Relaxed structures: Im-3m Li(110) on Cmcm HfSi2(021)

14 cells of Li(110) on 4 of HfSi2(021), with [1-12] along [1-12]; the film is strained by +2.0% and −2.6% in the plane and −0.1% along its normal. The learned potential PET-MAD placed the film on the substrate, for up to three pairs of terminations. DFT then relaxed up to 6 Å on each side of the interface, with the rest of the substrate held and the rest of the film rigid, and the same atoms of each slab alone.

The interface (Hf32Li70Si64), relaxed in r2SCAN+rVV10:
166
Lattice="-1.8248 8.1304 0 -14.598 0 0 0 0 38.4" pbc="T T F"
Si -12.769 4.949 7.524
Si -9.119 4.949 7.524
Si -5.47 4.949 7.524
Si -1.82 4.949 7.524
Si -12.771 1.181 7.962
Si -9.121 1.181 7.962
Si -5.472 1.181 7.962
Si -1.822 1.181 7.962
Hf -14.596 6.688 8.634
Hf -10.946 6.688 8.634
Hf -7.297 6.688 8.634
Hf -3.647 6.688 8.634
Hf -14.598 3.204 8.804
Hf -10.949 3.204 8.804
Hf -7.299 3.204 8.804
Hf -3.65 3.204 8.804
Si -14.596 0.478 9.463
Si -10.946 0.478 9.463
Si -7.297 0.478 9.463
Si -3.647 0.478 9.463
Si -12.772 5.131 9.848
Si -9.123 5.131 9.848
Si -5.473 5.131 9.848
Si -1.824 5.131 9.848
Si -12.773 2.928 10.769
Si -9.124 2.928 10.769
Si -5.474 2.928 10.769
Si -1.825 2.928 10.769
Si -14.597 7.724 11.19
Si -10.948 7.724 11.19
Si -7.298 7.724 11.19
Si -3.649 7.724 11.19
Hf -14.598 5.036 11.838
Hf -10.948 5.036 11.838
Hf -7.299 5.036 11.838
Hf -3.649 5.036 11.838
Hf -14.599 1.483 12.11
Hf -10.949 1.483 12.11
Hf -7.3 1.483 12.11
Hf -3.65 1.483 12.11
Si -12.773 6.913 12.772
Si -9.124 6.913 12.772
Si -5.474 6.913 12.772
Si -1.825 6.913 12.772
Si -12.773 3.543 13.12
Si -9.124 3.543 13.12
Si -5.474 3.543 13.12
Si -1.825 3.543 13.12
Si -12.773 1.341 14.052
Si -9.124 1.341 14.052
Si -5.474 1.341 14.052
Si -1.825 1.341 14.052
Si -14.599 6.096 14.414
Si -10.945 6.097 14.416
Si -7.295 6.087 14.421
Si -3.652 6.086 14.419
Hf -14.595 3.389 15.065
Hf -10.947 3.391 15.069
Hf -7.293 3.382 15.081
Hf -3.649 3.382 15.07
Hf -5.477 7.991 15.35
Hf -12.778 8.006 15.356
Hf -9.13 7.996 15.354
Hf -1.831 7.994 15.352
Si -12.776 5.296 15.988
Si -9.126 5.282 15.989
Si -5.479 5.274 16.01
Si -1.824 5.276 15.986
Si -5.465 1.919 16.417
Si -1.83 1.934 16.405
Si -12.77 1.952 16.408
Si -9.125 1.954 16.425
Si -14.609 7.917 17.334
Si -10.958 7.916 17.348
Si -7.293 7.864 17.33
Si -3.661 7.884 17.333
Si -14.587 4.428 17.709
Si -10.97 4.433 17.71
Si -3.65 4.399 17.738
Si -7.304 4.402 17.762
Hf -14.62 1.706 18.36
Hf -10.961 1.714 18.414
Hf -7.269 1.684 18.398
Hf -3.643 1.677 18.403
Hf -9.156 6.355 18.436
Hf -1.819 6.354 18.433
Hf -5.466 6.322 18.482
Hf -12.798 6.381 18.456
Si -1.78 3.703 19.196
Si -12.753 3.743 19.26
Si -9.2 3.72 19.25
Si -5.48 3.687 19.302
Si -7.282 8.005 19.681
Si -14.64 8.107 19.692
Si -10.95 8.114 19.715
Si -3.624 8.079 19.682
Li -3.39 5.112 20.624
Li -7.559 5.21 20.637
Li -14.579 5.119 20.739
Li -11.07 5.646 20.813
Li -5.341 1.876 21.149
Li -13.448 2.127 21.126
Li -8.475 2.117 21.194
Li -2.041 2.118 21.166
Li -10.96 3.081 21.271
Li -11.038 0.069 21.434
Li -5.392 7.565 21.407
Li -9.072 7.718 21.382
Li -1.853 7.726 21.44
Li -5.482 4.367 21.858
Li -9.348 4.953 23.524
Li -15.454 3.846 23.615
Li -12.478 4.366 23.619
Li -3.449 6.221 23.72
Li -4.279 0.627 23.829
Li -1.264 0.959 23.811
Li -12.858 1.457 23.815
Li -6.899 2.795 23.819
Li -3.759 3.338 23.821
Li -14.842 6.752 23.764
Li -11.73 7.204 23.78
Li -9.928 1.986 23.868
Li -6.488 5.888 23.906
Li -8.95 8.063 24.007
Li -11.525 0.392 26.194
Li -8.527 0.973 26.194
Li -5.529 1.553 26.194
Li -2.531 2.134 26.194
Li -14.132 2.715 26.194
Li -11.134 3.296 26.194
Li -8.136 3.876 26.194
Li -5.138 4.457 26.194
Li -2.14 5.038 26.194
Li -13.74 5.619 26.194
Li -10.743 6.199 26.194
Li -7.745 6.78 26.194
Li -4.747 7.361 26.194
Li -16.347 7.941 26.194
Li -4.228 0.392 28.607
Li -1.23 0.972 28.607
Li -12.83 1.553 28.607
Li -9.832 2.134 28.607
Li -6.834 2.714 28.607
Li -3.837 3.295 28.607
Li -15.437 3.876 28.607
Li -12.439 4.457 28.607
Li -9.441 5.037 28.607
Li -6.443 5.618 28.607
Li -3.446 6.199 28.607
Li -15.046 6.78 28.607
Li -12.048 7.36 28.607
Li -9.05 7.941 28.607
Li -11.527 0.398 30.965
Li -8.529 0.979 30.965
Li -5.531 1.56 30.965
Li -2.533 2.141 30.965
Li -14.133 2.721 30.965
Li -11.135 3.302 30.965
Li -8.138 3.883 30.965
Li -5.14 4.464 30.965
Li -2.142 5.044 30.965
Li -13.742 5.625 30.965
Li -10.745 6.206 30.965
Li -7.747 6.787 30.965
Li -4.749 7.367 30.965
Li -16.349 7.948 30.965

The strained slab of Im-3m Li(110) alone (Li70), relaxed in r2SCAN+rVV10:
70
Lattice="-1.8248 8.1304 0 -14.598 0 0 0 0 23.04" pbc="T T F"
Li -11.552 0.399 6.753
Li -8.555 0.98 6.753
Li -5.557 1.561 6.753
Li -2.559 2.141 6.753
Li -14.159 2.722 6.753
Li -11.161 3.303 6.753
Li -8.164 3.884 6.753
Li -5.166 4.464 6.753
Li -2.168 5.045 6.753
Li -13.768 5.626 6.753
Li -10.771 6.207 6.753
Li -7.773 6.787 6.753
Li -4.775 7.368 6.753
Li -16.375 7.949 6.753
Li -4.252 0.394 9.109
Li -1.254 0.975 9.109
Li -12.854 1.556 9.109
Li -9.857 2.136 9.109
Li -6.859 2.717 9.109
Li -3.861 3.298 9.109
Li -15.461 3.879 9.109
Li -12.463 4.459 9.109
Li -9.466 5.04 9.109
Li -6.468 5.621 9.109
Li -3.47 6.202 9.109
Li -15.07 6.782 9.109
Li -12.072 7.363 9.109
Li -9.074 7.944 9.109
Li -11.55 0.392 11.517
Li -8.553 0.972 11.517
Li -5.555 1.553 11.517
Li -2.557 2.134 11.517
Li -14.157 2.715 11.517
Li -11.159 3.295 11.517
Li -8.162 3.876 11.517
Li -5.164 4.457 11.517
Li -2.166 5.037 11.517
Li -13.766 5.618 11.517
Li -10.768 6.199 11.517
Li -7.771 6.78 11.517
Li -4.773 7.361 11.517
Li -16.373 7.941 11.517
Li -4.253 0.391 13.929
Li -1.255 0.972 13.929
Li -12.856 1.553 13.929
Li -9.858 2.134 13.929
Li -6.86 2.714 13.929
Li -3.862 3.295 13.929
Li -15.462 3.876 13.929
Li -12.465 4.457 13.929
Li -9.467 5.037 13.929
Li -6.469 5.618 13.929
Li -3.471 6.199 13.929
Li -15.071 6.779 13.929
Li -12.074 7.36 13.929
Li -9.076 7.941 13.929
Li -11.552 0.398 16.287
Li -8.554 0.979 16.287
Li -5.557 1.56 16.287
Li -2.559 2.14 16.287
Li -14.159 2.721 16.287
Li -11.161 3.302 16.287
Li -8.163 3.883 16.287
Li -5.166 4.463 16.287
Li -2.168 5.044 16.287
Li -13.768 5.625 16.287
Li -10.77 6.206 16.287
Li -7.772 6.786 16.287
Li -4.775 7.367 16.287
Li -16.375 7.948 16.287
